Relaxed structures from a DFT study of the reaction O-Mo(NtBu)2(NMe2)* + NH3 → O-Mo(NtBu)2(NH2)* + HNMe2 (co-reactant's ligand exchange; following O-H* + Mo(NtBu)2(NMe2)2 → O-Mo(NtBu)2(NMe2)* + HNMe2; the grafted Mo is bonded to one O of the surface) on α-cristobalite SiO2(101) with 4.9 single silanols per nm²

They can include metastable forms and reference structures, such as a clean host or a free molecule. Learned potentials proposed many of the starting structures, and made any amorphous part.

A slab (C8H35MoN3O64Si32), relaxed in r2SCAN+rVV10 with the first 40 atoms held:
143
Lattice="12.8567 0 0 -2.0524 12.6918 0 0 0 27.5" pbc="T T F"
H 7.08 2.814 6
H 3.353 5.987 6
H -0.375 9.16 6
H 8.755 12.333 6
H 1.73 0.184 6.474
H 10.859 3.357 6.474
H 7.132 6.53 6.474
H 3.405 9.703 6.474
O 5.86 1.102 7.332
O 2.133 4.275 7.332
O 11.262 7.448 7.332
O 7.535 10.621 7.332
Si 6.589 2.542 7.355
Si 2.862 5.715 7.355
Si -0.866 8.888 7.355
Si 8.264 12.061 7.355
Si 2.254 0.295 7.843
O 9.267 0.518 7.773
Si 11.383 3.467 7.843
O 5.539 3.691 7.773
Si 7.656 6.64 7.843
O 1.812 6.864 7.773
Si 3.929 9.813 7.843
O 10.941 10.037 7.773
O 0 2.816 7.898
O 9.129 5.989 7.898
O 5.402 9.162 7.898
O 1.675 12.335 7.898
Si 5.232 0.017 8.345
O 2.383 1.84 8.29
Si 1.505 3.19 8.345
O 11.512 5.013 8.29
Si 10.634 6.363 8.345
O 7.785 8.186 8.29
Si 6.907 9.536 8.345
O 4.058 11.358 8.29
O 7.806 2.577 8.414
O 4.078 5.75 8.414
O 0.351 8.923 8.414
O 9.481 12.096 8.414
Si 10.775 11.237 8.848
Si 9.109 1.72 8.854
O 10.407 2.679 8.863
Si 5.377 4.891 8.855
O 6.681 5.846 8.864
Si 1.65 8.065 8.852
O 2.954 9.018 8.865
O -0.775 12.188 8.866
O 5.242 0.655 9.833
O 1.523 3.844 9.813
O 10.67 7.003 9.824
O 6.933 10.17 9.826
O 10.523 10.659 10.333
O 8.956 1.149 10.358
O 5.189 4.321 10.358
O 1.454 7.492 10.352
O 0.124 2.129 11.231
O 9.216 5.323 11.221
O 5.504 8.485 11.241
O 1.772 11.646 11.205
Si 4.606 0.374 11.293
Si 0.875 3.566 11.256
Si 10.001 6.74 11.261
Si 6.279 9.91 11.273
O -0.167 4.749 11.61
O 8.977 7.937 11.606
O 5.257 11.107 11.62
O 3.588 1.566 11.695
Si 11.058 10.831 11.849
Si 9.427 1.359 11.896
Si 5.671 4.512 11.894
Si 1.933 7.684 11.887
O -0.332 10.175 11.967
O 7.15 3.911 12.125
O 3.409 7.076 12.115
O 10.902 0.761 12.173
O 9.534 2.925 12.279
O 5.781 6.075 12.289
O 2.04 9.24 12.3
Si 1.185 10.614 12.314
O -1.65 12.388 12.25
O 5.778 0.364 12.406
Si 12.464 1.096 12.379
O 2.053 3.611 12.354
Si 8.692 4.296 12.367
O 11.156 6.748 12.396
Si 4.952 7.457 12.371
O 7.447 9.925 12.392
Si -0.381 5.882 12.748
O 8.366 0.58 12.828
Si 3.347 2.739 12.791
O 0.893 6.876 12.833
Si 8.761 9.059 12.754
O 10.038 10.05 12.838
Si 5.073 12.235 12.773
O 4.641 3.713 12.852
O 1.306 11.347 13.73
O -0.103 1.781 13.835
O 8.906 5.006 13.824
O 5.123 8.155 13.835
H 0.84 1.846 14.063
O 2.89 2.162 14.232
H 9.81 4.967 14.166
O -0.716 5.171 14.177
H 6.028 8.238 14.164
O 8.437 8.334 14.176
O 4.966 11.547 14.238
H -0.353 4.29 14.319
H 8.708 7.413 14.265
H 4.625 10.647 14.271
H 3.423 1.552 14.803
H 6.38 1.378 15.163
H 5.299 2.736 15.526
H 1.111 7.787 15.523
Mo 1.033 11.668 15.594
H 3.461 8.667 15.7
H 0.85 0.323 16.026
N 4.054 0.392 16.04
C 5.912 1.948 15.966
N -0.826 12.079 15.975
H -1.503 11.401 16.292
N 1.435 10.242 16.482
H 6.7 2.421 16.557
C 1.006 7.881 16.605
H 4.439 12.094 16.731
H -0.046 8.056 16.837
C 3.342 8.787 16.778
C 5.073 1.026 16.859
H 1.312 6.94 17.065
C 1.873 9.032 17.132
H 3.962 9.619 17.113
H 3.693 7.872 17.261
H 3.687 2.58 17.473
C 3.915 12.66 17.502
C 4.351 1.847 17.934
H 6.707 0.445 18.15
H 3.316 11.973 18.103
H 3.757 1.193 18.575
H 5.079 2.378 18.552
C 1.697 9.189 18.644
H 0.656 9.408 18.887
H 2.32 10.001 19.021
H 1.986 8.266 19.15

A slab (C8H35MoN3O64Si32), relaxed in r2SCAN+rVV10 with the first 40 atoms held:
143
Lattice="12.8567 0 0 -2.0524 12.6918 0 0 0 27.5" pbc="T T F"
H 7.08 2.814 6
H 3.353 5.987 6
H -0.375 9.16 6
H 8.755 12.333 6
H 1.73 0.184 6.474
H 10.859 3.357 6.474
H 7.132 6.53 6.474
H 3.405 9.703 6.474
O 5.86 1.102 7.332
O 2.133 4.275 7.332
O 11.262 7.448 7.332
O 7.535 10.621 7.332
Si 6.589 2.542 7.355
Si 2.862 5.715 7.355
Si -0.866 8.888 7.355
Si 8.264 12.061 7.355
Si 2.254 0.294 7.843
O 9.266 0.518 7.774
Si 11.383 3.467 7.843
O 5.539 3.691 7.774
Si 7.656 6.64 7.843
O 1.812 6.864 7.774
Si 3.929 9.813 7.843
O 10.942 10.037 7.774
O 0 2.816 7.898
O 9.129 5.989 7.898
O 5.402 9.162 7.898
O 1.675 12.335 7.898
Si 5.232 0.017 8.345
O 2.383 1.84 8.29
Si 1.505 3.19 8.345
O 11.512 5.013 8.29
Si 10.634 6.363 8.345
O 7.785 8.186 8.29
Si 6.907 9.536 8.345
O 4.058 11.358 8.29
O 7.806 2.577 8.414
O 4.078 5.75 8.414
O 0.351 8.923 8.414
O 9.48 12.096 8.414
Si 9.103 1.719 8.849
Si 10.772 11.238 8.848
O 10.408 2.671 8.865
Si 5.38 4.893 8.851
O 6.682 5.849 8.864
Si 1.65 8.068 8.858
O 2.957 9.016 8.864
O -0.774 12.184 8.868
O 5.269 0.647 9.833
O 1.551 3.788 9.844
O 10.681 6.997 9.827
O 6.949 10.165 9.827
O 8.877 1.149 10.341
O 10.494 10.665 10.332
O 5.199 4.327 10.353
O 1.453 7.534 10.374
O 0.109 2.085 11.246
O 9.281 5.257 11.203
O 5.525 8.453 11.223
O 1.804 11.598 11.156
Si 4.626 0.332 11.281
Si 0.911 3.491 11.294
Si 10.032 6.691 11.265
Si 6.296 9.879 11.267
O -0.103 4.704 11.638
O 8.982 7.859 11.63
O 5.265 11.065 11.618
O 3.605 1.52 11.676
Si 11.037 10.803 11.845
Si 9.403 1.306 11.862
Si 5.695 4.508 11.883
Si 1.925 7.708 11.916
O -0.343 10.161 11.915
O 10.87 0.657 12.004
O 7.178 3.914 12.102
O 3.408 7.111 12.124
O 9.544 2.861 12.289
O 5.774 6.065 12.311
Si 1.155 10.637 12.296
O -1.686 12.344 12.315
O 5.78 0.315 12.416
Si 12.397 1.047 12.363
O 2.063 3.482 12.43
Si 8.729 4.251 12.355
O 11.19 6.696 12.397
Si 4.959 7.455 12.374
O 1.999 9.255 12.391
O 7.461 9.878 12.388
O 8.365 0.533 12.827
Si 3.413 2.672 12.801
O 4.675 3.685 12.822
Si -0.344 5.837 12.764
O 0.906 6.86 12.85
Si 8.765 9 12.759
O 10.05 9.981 12.834
Si 5.076 12.185 12.776
O 1.196 11.505 13.644
O 12.556 1.746 13.813
O 8.945 4.971 13.808
O 5.144 8.179 13.827
H 9.848 4.923 14.153
O -0.667 5.111 14.19
H 6.049 8.213 14.165
O 8.432 8.289 14.187
H 4.746 10.53 14.218
O 4.962 11.469 14.226
O 3.188 2.046 14.284
H -0.37 4.194 14.268
H 8.699 7.366 14.275
H 0.224 1.219 14.476
H -0.976 8.413 14.71
H 3.929 1.647 14.759
H 1.524 8.291 15.124
Mo 0.61 11.876 15.433
N 1.077 0.374 15.773
C -1.149 8.364 15.787
H 6.584 0.541 16.012
H 10.784 8.901 16.008
H 11.59 7.317 16.072
N 0.167 10.345 16.089
H 1.317 1.263 16.198
C 1.326 8.227 16.194
N 1.952 12.603 16.294
H -1.759 12.666 16.275
H 1.219 7.174 16.459
C 0.037 8.981 16.541
H 5.7 1.909 16.728
H 2.177 8.644 16.733
H 3.968 10.869 16.687
C 6.104 0.912 16.918
C 2.937 12.647 17.354
C 3.503 11.249 17.597
H 6.859 0.993 17.704
H 2.704 10.568 17.898
C -0.213 8.969 18.05
H -1.12 9.525 18.292
H 3.872 1.466 18.438
H -0.332 7.942 18.399
H 4.254 11.277 18.389
C 4.3 0.478 18.618
H 0.625 9.422 18.582
H 1.446 12.493 18.919
H 5.02 0.556 19.436

A slab (C8H35MoN3O64Si32), relaxed in r2SCAN+rVV10 with the first 40 atoms held:
143
Lattice="12.8567 0 0 -2.0524 12.6918 0 0 0 27.5" pbc="T T F"
H 7.08 2.814 6
H 3.353 5.987 6
H -0.375 9.16 6
H 8.755 12.333 6
H 1.73 0.184 6.474
H 10.859 3.357 6.474
H 7.132 6.53 6.474
H 3.405 9.703 6.474
O 5.86 1.102 7.332
O 2.133 4.275 7.332
O 11.262 7.448 7.332
O 7.535 10.621 7.332
Si 6.589 2.542 7.355
Si 2.862 5.715 7.355
Si -0.866 8.888 7.355
Si 8.264 12.061 7.355
Si 2.254 0.295 7.843
O 9.267 0.518 7.773
Si 11.383 3.467 7.843
O 5.539 3.691 7.773
Si 7.656 6.64 7.843
O 1.812 6.864 7.773
Si 3.929 9.813 7.843
O 10.941 10.037 7.773
O 0 2.816 7.898
O 9.129 5.989 7.898
O 5.402 9.162 7.898
O 1.675 12.335 7.898
Si 5.232 0.017 8.345
O 2.383 1.84 8.29
Si 1.505 3.19 8.345
O 11.512 5.013 8.29
Si 10.634 6.363 8.345
O 7.785 8.186 8.29
Si 6.907 9.536 8.345
O 4.058 11.358 8.29
O 7.806 2.577 8.414
O 4.078 5.75 8.414
O 0.351 8.923 8.414
O 9.481 12.096 8.414
Si 10.775 11.237 8.848
Si 9.109 1.721 8.851
O 10.408 2.679 8.862
Si 5.378 4.891 8.85
O 6.679 5.848 8.864
Si 1.65 8.065 8.854
O 2.953 9.02 8.864
O -0.774 12.188 8.866
O 5.24 0.66 9.828
O 1.536 3.835 9.82
O 10.673 7.006 9.822
O 6.911 10.162 9.834
O 5.197 4.292 10.34
O 10.527 10.663 10.336
O 8.951 1.151 10.354
O 1.457 7.491 10.353
O 0.13 2.125 11.228
O 9.205 5.337 11.213
O 1.798 11.656 11.242
Si 4.605 0.398 11.288
Si 0.88 3.561 11.26
Si 10 6.747 11.258
O 5.485 8.529 11.316
Si 6.283 9.938 11.303
O -0.164 4.745 11.604
O 8.984 7.949 11.601
O 3.573 1.585 11.668
O 5.296 11.159 11.667
Si 11.072 10.831 11.849
Si 9.441 1.373 11.883
Si 5.685 4.511 11.868
Si 1.939 7.675 11.89
O -0.314 10.183 11.955
O 10.909 0.755 12.147
O 7.157 3.899 12.121
O 3.409 7.053 12.114
O 5.8 6.079 12.219
O 9.562 2.941 12.253
O 2.047 9.232 12.304
Si 1.2 10.607 12.327
O -1.638 12.388 12.258
O 5.781 0.439 12.396
Si 12.467 1.091 12.371
O 2.038 3.597 12.385
Si 8.699 4.299 12.356
O 11.154 6.741 12.393
Si 4.949 7.441 12.396
O 7.472 9.946 12.401
Si -0.381 5.877 12.743
O 8.382 0.62 12.836
Si 3.359 2.748 12.78
O 4.644 3.732 12.832
O 0.89 6.87 12.83
Si 8.778 9.066 12.758
O 10.062 10.048 12.841
Si 5.065 12.302 12.789
O -0.127 1.774 13.833
O 8.91 4.999 13.818
O 1.282 11.323 13.762
O 5.096 8.011 13.905
H 0.801 1.778 14.113
O 2.993 2.138 14.238
H 9.817 4.971 14.152
O -0.717 5.156 14.168
H 8.687 7.398 14.242
H 5.974 8.287 14.196
O 8.468 8.335 14.179
O 4.866 11.622 14.245
H -0.369 4.266 14.293
H 3.633 1.566 14.726
H 4.135 11.977 14.773
H 5.758 2.67 15.015
H 2.745 8.129 15.039
H 7.042 1.45 15.085
Mo 1.457 11.691 15.621
C 6.374 2.068 15.685
N 4.581 0.41 15.836
H 1.225 7.81 15.9
C 2.302 7.933 16.015
H 4.541 9.561 16.098
H 6.993 2.748 16.276
H 2.724 7.002 16.4
N 2.006 10.277 16.439
N -0.234 12.164 16.448
H 1.482 0.423 16.51
C 5.51 1.215 16.621
H 4.018 2.772 16.89
H 4.953 12.354 16.875
C 2.62 9.086 16.975
H -0.791 11.543 17.016
C 4.133 9.294 17.073
H 4.606 8.368 17.406
C 6.392 0.322 17.491
C 4.653 2.131 17.505
H 4.368 10.083 17.787
H 7.057 0.935 18.102
H 5.296 2.767 18.117
H 4.017 1.536 18.163
H 3.723 12.401 18.151
H 0.937 8.684 18.285
C 2.016 8.827 18.357
H 2.457 7.925 18.786
H 2.216 9.666 19.026
